Relaxed structures from a DFT study of a vacancy of Ge in free-standing monolayer GeSe (puckered)

They can include metastable forms and reference structures, such as a clean host or a free molecule. Learned potentials proposed many of the starting structures, and made any amorphous part.

A slab (Ge49Se50, charge +2), relaxed in HSE06:
99
Lattice="18.9911 0 0 0 23.0254 0 0 0 19" pbc="T T F"
Se 1.814 3.314 7.733
Se 5.645 21.475 8.109
Ge 18.983 0.029 8.283
Ge 7.759 0.192 8.341
Ge 3.898 4.64 8.312
Ge 3.74 18.257 8.34
Ge 11.531 0.005 8.388
Se 9.562 2.848 8.483
Ge 7.541 4.449 8.465
Ge 11.456 4.65 8.483
Ge 15.215 4.776 8.529
Ge 3.806 9.143 8.532
Ge 15.236 9.133 8.546
Ge 0.032 9.16 8.516
Ge 18.958 18.29 8.476
Ge 15.182 18.363 8.539
Ge 7.521 18.461 8.532
Se 9.55 21.367 8.486
Ge 15.236 22.965 8.473
Se 5.641 2.653 8.602
Se 13.393 2.941 8.584
Se 17.031 2.856 8.63
Se 1.908 7.406 8.613
Se 5.708 7.409 8.645
Se 13.311 7.397 8.625
Se 17.144 7.39 8.637
Ge 7.602 9.129 8.571
Ge 11.358 9.1 8.564
Ge 3.824 13.703 8.555
Ge 7.603 13.695 8.581
Ge 11.371 13.719 8.606
Ge 15.144 13.748 8.602
Ge 18.983 13.748 8.585
Se 1.898 16.563 8.646
Ge 11.357 18.464 8.577
Se 13.351 21.225 8.588
Se 1.851 21.325 8.567
Se 17.172 21.303 8.65
Se 9.467 7.34 8.668
Se 1.904 12.017 8.699
Se 5.717 11.969 8.72
Se 17.066 12.041 8.73
Se 17.06 16.584 8.678
Se 5.7 16.682 8.71
Se 13.235 16.707 8.743
Ge 3.716 0.076 8.758
Se 9.498 11.978 8.761
Se 13.258 11.992 8.775
Se 9.387 16.801 8.826
Ge 0.28 3.291 9.436
Ge 5.46 20.755 10.357
Se 0.263 1.145 10.638
Se 7.776 0.562 10.83
Se 3.756 5 10.788
Se 3.747 19.124 10.806
Se 15.184 0.465 10.95
Se 11.477 0.578 10.858
Ge 9.626 2.354 10.949
Se 7.551 4.957 10.936
Se 0.001 18.898 10.927
Ge 5.782 2.068 11.04
Ge 13.35 2.309 11.032
Se 11.413 5.09 10.967
Se 15.233 5.162 11.007
Ge 1.982 6.79 11.036
Se 7.595 9.641 11.046
Se 11.385 9.603 11.04
Se 15.218 9.635 11.022
Se 0.013 9.699 10.983
Se 3.792 9.662 11.009
Se 0.007 14.337 11.05
Se 3.815 14.3 11.021
Se 7.573 14.319 11.045
Se 15.222 19.006 10.994
Se 11.331 19.119 11.006
Se 7.375 19.454 10.998
Ge 1.752 20.762 11.015
Ge 9.563 21.006 10.973
Ge 16.913 2.271 11.129
Se 0.103 5.001 11.1
Ge 5.662 6.716 11.072
Ge 9.44 6.746 11.114
Ge 17.169 6.819 11.064
Ge 13.279 6.887 11.094
Se 11.343 14.387 11.058
Se 15.146 14.359 11.053
Ge 1.915 16.026 11.135
Ge 17.14 20.675 11.112
Ge 13.325 20.761 11.078
Ge 13.285 11.34 11.218
Ge 1.915 11.417 11.158
Ge 5.697 11.377 11.183
Ge 9.493 11.354 11.217
Ge 17.099 11.407 11.176
Ge 5.682 16.024 11.189
Ge 13.26 16.104 11.203
Ge 17.071 16.068 11.156
Ge 9.438 16.065 11.267
Se 4.422 22.722 11.253

A slab (Ge49Se50, charge +1, net moment 1 μB), relaxed in HSE06:
99
Lattice="18.9911 0 0 0 23.0254 0 0 0 19" pbc="T T F"
Se 1.813 3.25 7.834
Ge 18.96 0.044 8.339
Se 5.68 21.361 8.266
Ge 7.681 0.036 8.373
Ge 3.892 4.635 8.359
Ge 11.455 22.973 8.423
Ge 7.54 4.474 8.482
Ge 11.379 4.625 8.529
Ge 15.22 9.141 8.544
Ge 0.018 9.159 8.523
Ge 3.786 9.161 8.521
Ge 7.583 9.182 8.549
Ge 11.36 9.165 8.546
Ge 3.803 13.763 8.538
Ge 7.583 13.761 8.545
Ge 3.769 18.414 8.475
Ge 11.386 18.395 8.526
Ge 15.206 18.357 8.53
Ge 18.972 18.351 8.512
Ge 7.566 18.463 8.53
Se 9.538 21.267 8.516
Ge 15.185 22.971 8.517
Ge 3.75 0.069 8.582
Se 5.655 2.713 8.629
Se 9.515 2.831 8.581
Se 13.337 2.947 8.635
Ge 15.159 4.778 8.57
Se 1.895 7.411 8.623
Se 5.695 7.447 8.634
Se 13.286 7.428 8.642
Ge 0.001 13.782 8.567
Ge 11.383 13.777 8.582
Ge 15.173 13.78 8.581
Se 13.324 21.211 8.607
Se 1.818 21.346 8.569
Se 16.989 2.873 8.676
Se 9.47 7.426 8.65
Se 17.126 7.393 8.653
Se 1.9 12.046 8.67
Se 5.694 12.024 8.677
Se 9.489 12.043 8.698
Se 13.276 12.036 8.716
Se 17.086 12.059 8.691
Se 17.09 16.605 8.667
Se 1.917 16.666 8.684
Se 5.673 16.731 8.688
Se 9.445 16.708 8.673
Se 13.292 16.659 8.677
Se 17.137 21.327 8.687
Ge 0.243 3.28 9.509
Se 0.175 1.145 10.718
Ge 5.574 20.93 10.677
Se 3.763 5.038 10.829
Se 7.671 0.435 10.867
Se 11.421 0.54 10.889
Se 7.561 5.066 10.935
Se 3.771 19.201 10.923
Se 15.112 0.469 10.99
Ge 9.513 2.236 11.025
Se 11.369 5.143 10.997
Se 15.188 5.196 11.04
Ge 1.97 6.806 11.049
Se 0.009 9.728 10.978
Se 3.785 9.71 10.988
Se 7.583 9.719 11.014
Se 11.379 9.699 11.012
Se 15.213 9.686 11.006
Se 3.807 14.346 10.998
Se 0.016 14.354 11.03
Se 7.571 14.374 10.998
Se 11.361 14.396 11.031
Se 15.176 14.355 11.035
Se 18.985 18.94 10.962
Se 11.372 18.976 10.974
Se 15.218 18.974 10.991
Se 7.521 19.164 10.967
Ge 1.779 20.805 11.023
Ge 9.512 20.78 11.002
Se 4.052 0.103 11.068
Ge 5.709 2.062 11.082
Ge 13.259 2.29 11.076
Se 0.08 5.025 11.141
Ge 5.66 6.781 11.069
Ge 9.426 6.836 11.102
Ge 17.138 6.836 11.081
Ge 13.235 6.922 11.11
Ge 5.68 11.446 11.134
Ge 17.101 11.447 11.137
Ge 1.907 11.457 11.125
Ge 1.912 16.07 11.146
Ge 5.68 16.09 11.144
Ge 9.456 16.125 11.13
Ge 13.284 16.102 11.143
Ge 17.089 16.078 11.136
Ge 13.29 20.682 11.082
Ge 17.115 20.674 11.137
Ge 16.838 2.273 11.166
Ge 9.48 11.444 11.153
Ge 13.292 11.419 11.159

A slab (Ge49Se50, charge +1, net moment 1 μB), relaxed in HSE06:
99
Lattice="18.9911 0 0 0 23.0254 0 0 0 19" pbc="T T F"
Se 1.823 3.279 7.819
Ge 18.981 0.036 8.346
Se 5.7 21.36 8.29
Ge 7.703 0.037 8.391
Ge 3.915 4.638 8.352
Ge 11.477 22.974 8.442
Ge 7.556 4.472 8.481
Ge 11.399 4.631 8.527
Ge 0.038 9.173 8.529
Ge 3.805 9.174 8.528
Ge 11.376 9.171 8.55
Ge 0.001 18.357 8.548
Ge 3.791 18.417 8.508
Se 9.56 21.268 8.549
Ge 15.204 22.969 8.531
Ge 3.772 0.061 8.609
Se 5.673 2.709 8.632
Se 9.535 2.834 8.583
Se 13.358 2.955 8.638
Ge 15.178 4.785 8.566
Se 1.914 7.425 8.625
Se 9.485 7.432 8.649
Se 13.306 7.438 8.638
Se 5.712 7.456 8.635
Ge 7.6 9.19 8.554
Ge 15.239 9.153 8.551
Ge 0.02 13.794 8.595
Ge 3.822 13.778 8.567
Ge 7.603 13.773 8.572
Ge 11.403 13.784 8.609
Ge 15.192 13.786 8.606
Ge 11.407 18.402 8.562
Ge 15.226 18.364 8.567
Ge 7.587 18.466 8.562
Se 13.343 21.212 8.637
Se 1.84 21.34 8.591
Se 17.006 2.877 8.669
Se 17.146 7.406 8.652
Se 5.713 12.038 8.695
Se 13.296 12.041 8.737
Se 1.919 12.059 8.691
Se 9.508 12.053 8.718
Se 17.106 12.068 8.711
Se 17.109 16.612 8.703
Se 1.936 16.671 8.719
Se 5.694 16.734 8.725
Se 9.468 16.712 8.708
Se 13.312 16.666 8.712
Se 17.155 21.325 8.707
Ge 0.259 3.287 9.497
Se 0.201 1.155 10.713
Ge 5.596 20.931 10.703
Se 3.781 5.043 10.822
Se 7.694 0.448 10.882
Se 11.443 0.556 10.903
Se 7.577 5.07 10.932
Se 15.136 0.484 10.999
Ge 9.534 2.254 11.031
Se 11.387 5.152 10.993
Se 15.209 5.205 11.036
Ge 1.99 6.811 11.047
Se 0.029 9.731 10.986
Se 3.805 9.715 10.997
Se 7.601 9.719 11.021
Se 11.395 9.695 11.018
Se 15.232 9.685 11.017
Se 3.826 14.348 11.03
Se 7.593 14.374 11.028
Se 0.012 18.949 10.996
Se 11.394 18.982 11.01
Se 15.239 18.983 11.027
Se 3.791 19.207 10.954
Se 7.546 19.167 10.999
Ge 1.799 20.812 11.048
Ge 9.534 20.786 11.036
Se 4.082 0.098 11.095
Ge 5.731 2.07 11.091
Ge 13.283 2.305 11.082
Se 0.098 5.03 11.131
Ge 5.676 6.785 11.068
Ge 9.442 6.841 11.1
Ge 17.158 6.845 11.079
Ge 13.255 6.932 11.105
Ge 1.927 11.46 11.143
Se 0.035 14.357 11.06
Se 11.381 14.395 11.06
Se 15.195 14.354 11.062
Ge 13.31 20.691 11.113
Ge 16.864 2.287 11.161
Ge 5.7 11.449 11.15
Ge 9.498 11.441 11.169
Ge 13.309 11.414 11.177
Ge 17.121 11.447 11.155
Ge 1.931 16.074 11.181
Ge 5.701 16.09 11.18
Ge 9.477 16.124 11.164
Ge 13.304 16.101 11.177
Ge 17.107 16.078 11.17
Ge 17.133 20.687 11.162

A slab (Ge49Se50, charge +1, net moment 1 μB), relaxed in HSE06:
99
Lattice="18.9911 0 0 0 23.0254 0 0 0 19" pbc="T T F"
Se 5.699 21.48 7.871
Ge 3.77 18.26 8.052
Ge 11.505 0.055 8.188
Ge 7.745 0.197 8.171
Ge 7.526 18.417 8.225
Ge 15.152 18.404 8.235
Ge 18.958 18.37 8.192
Se 17.076 21.182 8.173
Se 1.928 21.266 8.242
Se 9.532 21.394 8.218
Ge 15.227 22.956 8.154
Ge 18.964 23.004 8.189
Ge 3.804 13.692 8.333
Ge 7.589 13.671 8.343
Ge 18.984 13.744 8.349
Ge 15.155 13.755 8.349
Se 1.891 16.602 8.34
Ge 11.342 18.431 8.251
Se 13.294 21.255 8.261
Se 9.541 2.885 8.388
Se 13.373 2.881 8.417
Ge 11.481 4.632 8.385
Ge 15.303 4.592 8.429
Ge 0.026 9.088 8.445
Ge 11.351 13.723 8.361
Se 5.716 16.629 8.382
Se 17.062 16.649 8.355
Se 13.206 16.677 8.391
Se 5.624 2.706 8.541
Se 17.18 2.841 8.508
Ge 0.078 4.528 8.541
Ge 7.532 4.509 8.456
Ge 3.792 9.06 8.462
Ge 7.574 9.061 8.469
Ge 11.377 9.073 8.454
Ge 15.219 9.133 8.45
Se 1.891 12.008 8.526
Se 5.693 11.957 8.523
Se 9.487 11.959 8.538
Se 13.254 12.019 8.54
Se 17.072 12.041 8.533
Se 9.388 16.753 8.499
Ge 3.709 0.039 8.559
Se 1.874 2.865 8.641
Ge 3.721 4.468 8.564
Se 5.679 7.332 8.641
Se 9.471 7.32 8.605
Se 13.321 7.391 8.575
Se 17.112 7.394 8.621
Se 1.902 7.323 8.655
Ge 5.493 20.689 10.092
Se 3.794 19.054 10.502
Se 0.086 0.312 10.627
Se 15.251 0.418 10.639
Se 18.964 18.986 10.632
Se 7.78 0.512 10.672
Se 11.483 0.521 10.676
Se 15.182 19.008 10.673
Se 11.324 19.087 10.68
Se 7.419 19.385 10.701
Ge 1.776 20.792 10.701
Ge 13.319 20.752 10.741
Ge 17.119 20.807 10.652
Ge 9.573 20.963 10.691
Ge 13.433 2.21 10.841
Ge 9.644 2.299 10.83
Se 7.568 14.334 10.79
Se 3.799 14.361 10.773
Se 11.339 14.415 10.8
Se 15.151 14.436 10.777
Se 18.987 14.422 10.785
Ge 1.908 16.107 10.823
Ge 17.063 16.165 10.832
Ge 5.765 1.972 10.945
Ge 17.266 2.023 10.925
Se 7.573 4.967 10.931
Se 11.437 5.038 10.872
Se 15.233 5.073 10.906
Se 3.787 9.711 10.9
Se 7.591 9.689 10.911
Se 11.389 9.683 10.899
Se 15.185 9.748 10.898
Se 18.986 9.744 10.884
Ge 5.69 16.069 10.87
Ge 13.247 16.17 10.858
Se 3.794 5.057 11.006
Se 18.987 5.102 10.992
Ge 13.337 6.793 11.033
Ge 5.694 11.424 10.998
Ge 9.489 11.415 11.007
Ge 13.265 11.447 11.005
Ge 1.9 11.459 10.996
Ge 17.087 11.479 10.997
Ge 9.43 16.086 10.952
Se 4.437 22.63 11.047
Ge 9.491 6.719 11.053
Ge 1.903 6.796 11.129
Ge 5.695 6.755 11.106
Ge 17.108 6.831 11.094

A slab (Ge49Se50), relaxed in HSE06:
99
Lattice="18.9911 0 0 0 23.0254 0 0 0 19" pbc="T T F"
Ge 11.395 18.285 8.042
Se 1.9 21.23 7.969
Se 5.736 21.198 7.971
Se 17.054 21.198 7.971
Ge 3.815 22.989 8.024
Ge 7.619 22.951 8.016
Ge 11.395 22.971 8.05
Ge 15.171 22.951 8.016
Ge 18.975 22.989 8.025
Ge 3.803 18.4 8.077
Ge 7.591 18.362 8.088
Ge 15.2 18.362 8.088
Ge 18.988 18.4 8.077
Se 9.522 21.219 8.083
Se 13.269 21.219 8.083
Se 5.687 16.633 8.222
Se 9.482 16.566 8.186
Se 13.308 16.566 8.186
Se 17.104 16.633 8.222
Se 1.9 16.666 8.243
Se 9.472 2.87 8.309
Se 13.318 2.87 8.309
Ge 11.395 4.591 8.306
Ge 0.009 13.756 8.274
Ge 3.79 13.756 8.274
Ge 7.585 13.767 8.277
Ge 11.395 13.798 8.3
Ge 15.206 13.768 8.276
Se 5.637 2.854 8.409
Se 17.153 2.853 8.408
Ge 7.534 4.581 8.364
Ge 15.256 4.58 8.364
Ge 0.012 9.109 8.413
Ge 3.787 9.109 8.413
Ge 7.585 9.148 8.408
Ge 15.205 9.148 8.408
Ge 11.395 9.158 8.403
Se 1.9 12.02 8.445
Se 5.687 12.024 8.432
Se 9.496 12.047 8.418
Se 13.294 12.048 8.418
Se 17.104 12.024 8.431
Ge 0.104 4.507 8.517
Ge 3.695 4.507 8.517
Se 1.9 7.345 8.546
Se 5.689 7.397 8.539
Se 9.491 7.428 8.522
Se 13.3 7.428 8.522
Se 17.101 7.397 8.539
Se 1.9 2.858 8.779
Ge 1.9 20.809 10.428
Ge 5.645 20.866 10.448
Ge 17.145 20.866 10.448
Se 3.809 0.25 10.48
Se 18.982 0.249 10.48
Se 7.624 0.379 10.512
Se 15.167 0.379 10.512
Se 11.395 0.452 10.534
Se 11.395 18.903 10.488
Se 7.582 18.977 10.519
Se 15.208 18.977 10.519
Se 3.804 19.063 10.508
Se 18.987 19.063 10.508
Ge 9.496 20.654 10.549
Ge 13.295 20.654 10.549
Ge 9.478 2.151 10.717
Ge 13.312 2.151 10.717
Se 0.01 14.431 10.697
Se 3.79 14.431 10.697
Se 7.581 14.426 10.705
Se 11.395 14.433 10.729
Se 15.21 14.426 10.705
Ge 1.9 16.178 10.716
Ge 5.688 16.177 10.7
Ge 9.48 16.177 10.673
Ge 13.31 16.177 10.672
Ge 17.103 16.177 10.7
Ge 5.608 1.962 10.797
Ge 17.183 1.962 10.796
Se 11.395 5.041 10.789
Se 7.588 5.067 10.839
Se 15.203 5.067 10.839
Se 7.601 9.784 10.845
Se 11.395 9.791 10.838
Se 15.189 9.784 10.845
Se 0.002 9.753 10.852
Se 3.798 9.753 10.852
Ge 1.9 11.488 10.917
Ge 5.691 11.503 10.904
Ge 9.496 11.528 10.89
Ge 13.294 11.528 10.89
Ge 17.099 11.503 10.904
Se 3.818 5.146 10.955
Se 18.973 5.146 10.955
Ge 5.718 6.842 11.013
Ge 9.495 6.776 10.97
Ge 13.295 6.776 10.97
Ge 17.073 6.842 11.013
Ge 1.9 6.85 11.031

A slab (Ge49Se50), relaxed in HSE06:
99
Lattice="18.9911 0 0 0 23.0254 0 0 0 19" pbc="T T F"
Se 5.749 21.452 7.914
Ge 7.763 0.137 8.19
Ge 3.767 18.336 8.18
Ge 11.512 0.002 8.283
Ge 7.534 18.466 8.337
Se 9.559 21.338 8.329
Se 9.579 2.915 8.413
Ge 3.706 4.342 8.381
Ge 7.554 4.515 8.428
Ge 11.512 4.654 8.419
Ge 7.6 13.722 8.42
Ge 3.809 13.75 8.412
Ge 11.338 18.432 8.394
Ge 15.149 18.445 8.415
Ge 18.959 18.466 8.383
Se 13.285 21.212 8.443
Se 17.062 21.219 8.407
Se 1.906 21.369 8.395
Ge 15.197 22.944 8.351
Ge 18.941 0.073 8.542
Se 5.703 2.676 8.513
Se 13.387 2.885 8.493
Ge 0.175 4.319 8.47
Ge 15.37 4.524 8.483
Ge 3.793 9.137 8.467
Ge 7.596 9.124 8.465
Ge 11.418 9.1 8.471
Ge 0.03 9.157 8.478
Ge 15.258 9.16 8.487
Ge 0.003 13.822 8.461
Ge 11.364 13.8 8.473
Ge 15.172 13.845 8.48
Se 1.887 16.684 8.482
Se 5.708 16.689 8.471
Se 13.207 16.684 8.509
Se 17.089 16.717 8.513
Ge 3.696 0.144 8.583
Se 17.182 2.702 8.619
Se 1.903 7.424 8.605
Se 5.7 7.42 8.594
Se 9.499 7.369 8.594
Se 13.361 7.415 8.598
Se 17.135 7.435 8.634
Se 5.697 12.013 8.57
Se 9.505 12.019 8.598
Se 1.894 12.071 8.586
Se 13.277 12.104 8.629
Se 17.083 12.122 8.623
Se 9.374 16.764 8.605
Se 1.988 2.614 8.781
Ge 5.502 20.758 10.151
Se 3.824 19.119 10.615
Se 7.794 0.532 10.683
Se 11.461 0.556 10.748
Se 15.167 0.435 10.827
Se 3.828 5.045 10.839
Se 11.286 19.042 10.829
Se 15.145 18.966 10.846
Se 0.006 19.071 10.822
Se 7.405 19.421 10.807
Ge 1.803 20.886 10.846
Ge 9.567 20.948 10.806
Ge 5.793 2.023 10.928
Ge 9.631 2.326 10.853
Ge 13.385 2.253 10.93
Se 0.05 5.047 10.916
Se 7.581 5.018 10.892
Se 11.449 5.094 10.896
Se 15.272 5.083 10.938
Se 3.797 9.739 10.922
Se 7.604 9.713 10.917
Se 11.41 9.705 10.918
Se 0.011 9.781 10.931
Se 15.209 9.772 10.937
Se 3.809 14.396 10.857
Se 7.559 14.355 10.868
Se 11.335 14.444 10.914
Se 0.019 14.464 10.904
Se 15.169 14.49 10.913
Ge 1.928 16.148 10.95
Ge 13.294 20.695 10.923
Ge 17.116 20.864 10.894
Se 18.956 0.213 11.001
Ge 5.665 6.769 11.037
Ge 9.49 6.766 11.036
Ge 13.381 6.816 11.049
Ge 5.703 11.443 11.036
Ge 9.502 11.431 11.049
Ge 1.916 11.487 11.047
Ge 5.697 16.103 10.95
Ge 13.248 16.216 10.976
Ge 17.082 16.212 10.979
Ge 17.197 2.017 11.074
Ge 1.939 6.752 11.054
Ge 17.2 6.79 11.086
Ge 13.287 11.464 11.072
Ge 17.107 11.506 11.072
Ge 9.421 16.107 11.053
Se 4.456 22.723 11.077

A slab (Ge49Se50), relaxed in HSE06:
99
Lattice="18.9911 0 0 0 23.0254 0 0 0 19" pbc="T T F"
Se 1.829 3.189 7.871
Ge 18.976 0.027 8.349
Ge 3.891 4.64 8.352
Ge 7.629 22.933 8.399
Ge 11.42 22.926 8.402
Ge 3.809 0.041 8.55
Ge 7.551 4.505 8.455
Ge 11.357 4.62 8.496
Ge 15.14 4.782 8.544
Ge 0.031 9.157 8.502
Ge 3.787 9.167 8.496
Ge 7.579 9.213 8.518
Ge 11.363 9.213 8.515
Ge 15.233 9.158 8.518
Ge 0.014 13.782 8.532
Ge 3.803 13.799 8.517
Ge 7.583 13.804 8.519
Ge 11.409 13.779 8.535
Ge 15.205 13.756 8.529
Ge 11.414 18.322 8.461
Ge 15.226 18.331 8.488
Ge 7.603 18.43 8.507
Ge 18.984 18.366 8.498
Ge 3.777 18.463 8.52
Se 5.712 21.233 8.483
Se 9.553 21.199 8.527
Ge 15.17 22.953 8.481
Se 5.672 2.776 8.593
Se 9.504 2.842 8.57
Se 16.973 2.888 8.649
Se 13.322 2.953 8.617
Se 1.903 7.41 8.606
Se 17.136 7.396 8.621
Se 5.699 7.463 8.605
Se 9.474 7.477 8.614
Se 13.283 7.47 8.599
Se 13.307 12.013 8.648
Se 17.115 12.036 8.643
Se 1.915 12.059 8.639
Se 5.692 12.059 8.641
Se 9.487 12.07 8.639
Se 9.503 16.614 8.579
Se 13.342 16.606 8.612
Se 17.108 16.598 8.627
Se 1.909 16.678 8.648
Se 5.664 16.732 8.648
Se 13.318 21.192 8.563
Se 1.826 21.343 8.587
Se 17.129 21.322 8.653
Ge 0.227 3.259 9.515
Se 0.096 1.137 10.736
Se 3.78 5.053 10.827
Se 7.65 0.448 10.861
Se 11.397 0.523 10.858
Se 7.579 5.11 10.908
Se 11.418 18.893 10.91
Se 7.601 19.002 10.928
Se 15.225 18.951 10.946
Se 18.98 18.951 10.944
Se 3.838 0.363 10.97
Se 15.077 0.45 10.95
Ge 9.472 2.216 11.01
Ge 13.226 2.263 11.049
Se 11.367 5.183 10.954
Se 15.171 5.229 11.006
Ge 1.975 6.801 11.031
Ge 5.672 6.804 11.042
Ge 17.135 6.846 11.047
Se 0.027 9.732 10.952
Se 3.795 9.73 10.957
Se 11.381 9.744 10.978
Se 15.228 9.692 10.978
Se 7.585 9.76 10.978
Se 0.022 14.348 10.988
Se 15.208 14.319 10.982
Se 3.807 14.378 10.97
Se 7.582 14.396 10.966
Se 11.401 14.357 10.981
Ge 9.498 16.126 11.041
Se 3.753 19.124 10.96
Ge 13.284 20.633 11.029
Ge 9.514 20.658 11.004
Ge 1.838 20.789 11.041
Ge 5.648 20.905 10.974
Ge 5.633 2.077 11.06
Ge 16.784 2.265 11.129
Se 0.078 5.025 11.124
Ge 9.432 6.877 11.065
Ge 13.225 6.958 11.063
Ge 13.312 11.446 11.094
Ge 1.916 11.471 11.089
Ge 5.68 11.482 11.091
Ge 9.482 11.492 11.093
Ge 17.119 11.451 11.09
Ge 1.906 16.099 11.1
Ge 5.691 16.132 11.094
Ge 13.315 16.065 11.077
Ge 17.101 16.062 11.088
Ge 17.11 20.665 11.096

A slab (Ge49Se50, charge -1, net moment 1 μB), relaxed in HSE06:
99
Lattice="18.9911 0 0 0 23.0254 0 0 0 19" pbc="T T F"
Se 1.856 2.987 7.843
Ge 3.808 4.515 8.208
Ge 18.93 0.002 8.307
Ge 0.002 13.804 8.348
Ge 3.796 13.817 8.327
Ge 7.583 13.82 8.324
Ge 11.397 18.341 8.284
Ge 15.198 18.373 8.333
Ge 18.977 18.42 8.325
Ge 3.781 18.496 8.332
Ge 7.588 18.456 8.316
Se 5.714 21.267 8.312
Ge 11.412 22.95 8.303
Ge 7.627 22.964 8.283
Ge 3.775 0.076 8.401
Ge 7.553 4.488 8.364
Ge 11.426 4.599 8.442
Ge 0.019 9.19 8.405
Ge 3.777 9.161 8.361
Ge 7.566 9.157 8.385
Ge 11.381 9.157 8.389
Ge 15.212 9.177 8.405
Se 5.69 12.084 8.446
Ge 11.382 13.812 8.355
Ge 15.193 13.789 8.356
Se 9.48 16.64 8.369
Se 13.319 16.618 8.41
Se 17.095 16.649 8.428
Se 1.903 16.718 8.433
Se 5.664 16.745 8.422
Se 9.547 21.218 8.385
Se 13.287 21.197 8.411
Se 17.063 21.243 8.432
Se 1.838 21.323 8.397
Ge 15.158 22.951 8.378
Se 5.698 2.737 8.475
Se 9.532 2.847 8.48
Se 5.676 7.437 8.513
Se 9.477 7.433 8.521
Se 13.303 7.446 8.547
Se 1.884 7.451 8.54
Se 1.903 12.082 8.464
Se 9.476 12.085 8.464
Se 13.283 12.065 8.47
Se 17.103 12.064 8.482
Se 13.378 2.925 8.584
Ge 15.312 4.661 8.555
Se 17.114 7.462 8.567
Se 17.109 2.806 8.759
Ge 0.442 3.146 9.754
Se 3.716 5.021 10.697
Se 11.391 18.867 10.737
Se 7.582 18.997 10.746
Se 3.819 0.358 10.831
Se 7.652 0.435 10.752
Se 11.389 0.5 10.766
Se 0.005 0.671 10.76
Se 7.561 5.083 10.816
Se 0.021 9.802 10.849
Se 3.805 9.806 10.806
Se 7.576 9.785 10.821
Se 11.371 9.786 10.825
Se 15.192 9.796 10.849
Se 0.017 14.401 10.793
Se 3.8 14.418 10.771
Se 7.57 14.427 10.765
Se 11.373 14.399 10.796
Se 15.198 14.367 10.802
Ge 9.474 16.164 10.832
Se 15.197 18.94 10.791
Se 18.976 18.974 10.769
Se 3.772 19.106 10.77
Ge 9.5 20.643 10.845
Ge 1.855 20.803 10.847
Ge 5.641 20.904 10.791
Se 15.054 0.343 10.862
Ge 5.628 2.065 10.934
Ge 9.478 2.205 10.911
Se 11.379 5.162 10.894
Ge 5.605 6.739 10.941
Ge 1.922 11.534 10.924
Ge 5.691 11.533 10.902
Ge 9.469 11.514 10.918
Ge 13.275 11.522 10.922
Ge 17.103 11.524 10.94
Ge 1.905 16.149 10.881
Ge 13.292 16.106 10.874
Ge 17.093 16.114 10.885
Ge 5.687 16.169 10.87
Ge 13.259 20.615 10.868
Ge 17.094 20.694 10.88
Ge 13.265 2.198 10.992
Se 15.216 5.245 10.99
Ge 9.425 6.844 10.972
Ge 1.991 6.886 10.998
Ge 13.264 6.923 11.012
Ge 17.106 6.997 11.033
Se 0.02 5.325 11.135
Ge 16.892 2.037 11.157

A slab (Ge49Se50, charge -1, net moment 1 μB), relaxed in HSE06:
99
Lattice="18.9911 0 0 0 23.0254 0 0 0 19" pbc="T T F"
Ge 11.395 18.357 8.042
Se 1.899 2.771 8.144
Ge 0.015 13.813 8.149
Ge 3.784 13.813 8.149
Ge 7.576 13.802 8.12
Ge 11.395 13.811 8.112
Ge 15.213 13.802 8.12
Se 9.471 16.641 8.111
Se 13.319 16.641 8.111
Ge 7.576 18.441 8.114
Ge 15.213 18.441 8.114
Ge 11.395 22.958 8.132
Ge 11.395 4.588 8.249
Ge 0.024 9.098 8.215
Ge 3.774 9.098 8.215
Ge 7.549 9.133 8.209
Ge 11.395 9.141 8.186
Ge 15.24 9.133 8.209
Se 9.481 12.07 8.237
Se 13.308 12.07 8.237
Se 5.652 16.735 8.224
Se 17.138 16.735 8.224
Ge 0.006 18.533 8.219
Ge 3.793 18.533 8.219
Se 9.508 21.229 8.195
Se 13.282 21.229 8.195
Se 5.685 21.339 8.233
Se 17.105 21.339 8.233
Ge 7.616 22.998 8.192
Ge 15.174 22.998 8.192
Se 9.494 2.852 8.34
Se 13.296 2.852 8.34
Ge 0.054 4.415 8.274
Ge 3.744 4.415 8.274
Ge 7.523 4.493 8.28
Ge 15.267 4.493 8.28
Se 9.474 7.425 8.332
Se 13.316 7.425 8.332
Se 1.899 12.073 8.283
Se 5.671 12.072 8.265
Se 17.118 12.072 8.265
Se 1.899 16.79 8.294
Se 1.899 21.388 8.333
Se 5.654 2.715 8.399
Se 17.136 2.715 8.399
Se 1.899 7.357 8.389
Se 5.67 7.389 8.384
Se 17.119 7.389 8.383
Ge 0.027 0.133 8.531
Ge 3.771 0.133 8.531
Se 11.395 14.421 10.544
Se 11.395 18.866 10.506
Se 11.395 0.478 10.599
Se 0.008 9.78 10.647
Se 3.791 9.78 10.647
Se 7.587 9.79 10.639
Se 11.395 9.785 10.617
Se 15.202 9.79 10.638
Se 0.006 14.422 10.593
Se 3.792 14.422 10.593
Se 7.586 14.417 10.558
Se 15.204 14.417 10.558
Ge 9.485 16.169 10.575
Ge 13.304 16.169 10.574
Se 7.601 18.948 10.552
Se 15.189 18.948 10.552
Ge 9.505 20.616 10.644
Ge 13.285 20.616 10.644
Se 7.682 0.451 10.665
Se 15.107 0.451 10.665
Se 0.024 5.033 10.743
Se 3.775 5.033 10.743
Se 7.582 5.107 10.721
Se 15.208 5.107 10.721
Se 11.395 5.161 10.701
Ge 1.899 11.511 10.737
Ge 5.68 11.516 10.72
Ge 9.489 11.523 10.692
Ge 13.3 11.523 10.692
Ge 17.109 11.516 10.719
Ge 1.899 16.161 10.723
Ge 5.694 16.164 10.667
Ge 17.095 16.164 10.667
Se 3.812 19.084 10.668
Se 18.978 19.084 10.668
Ge 5.679 20.869 10.708
Ge 17.111 20.869 10.708
Ge 9.52 2.205 10.781
Ge 13.27 2.205 10.781
Ge 5.635 6.785 10.848
Ge 17.155 6.785 10.848
Ge 9.463 6.861 10.792
Ge 13.327 6.861 10.792
Ge 1.899 20.829 10.775
Ge 5.672 2.071 10.899
Ge 17.117 2.071 10.899
Ge 1.899 6.758 10.86
Se 3.904 0.318 10.958
Se 18.885 0.318 10.957
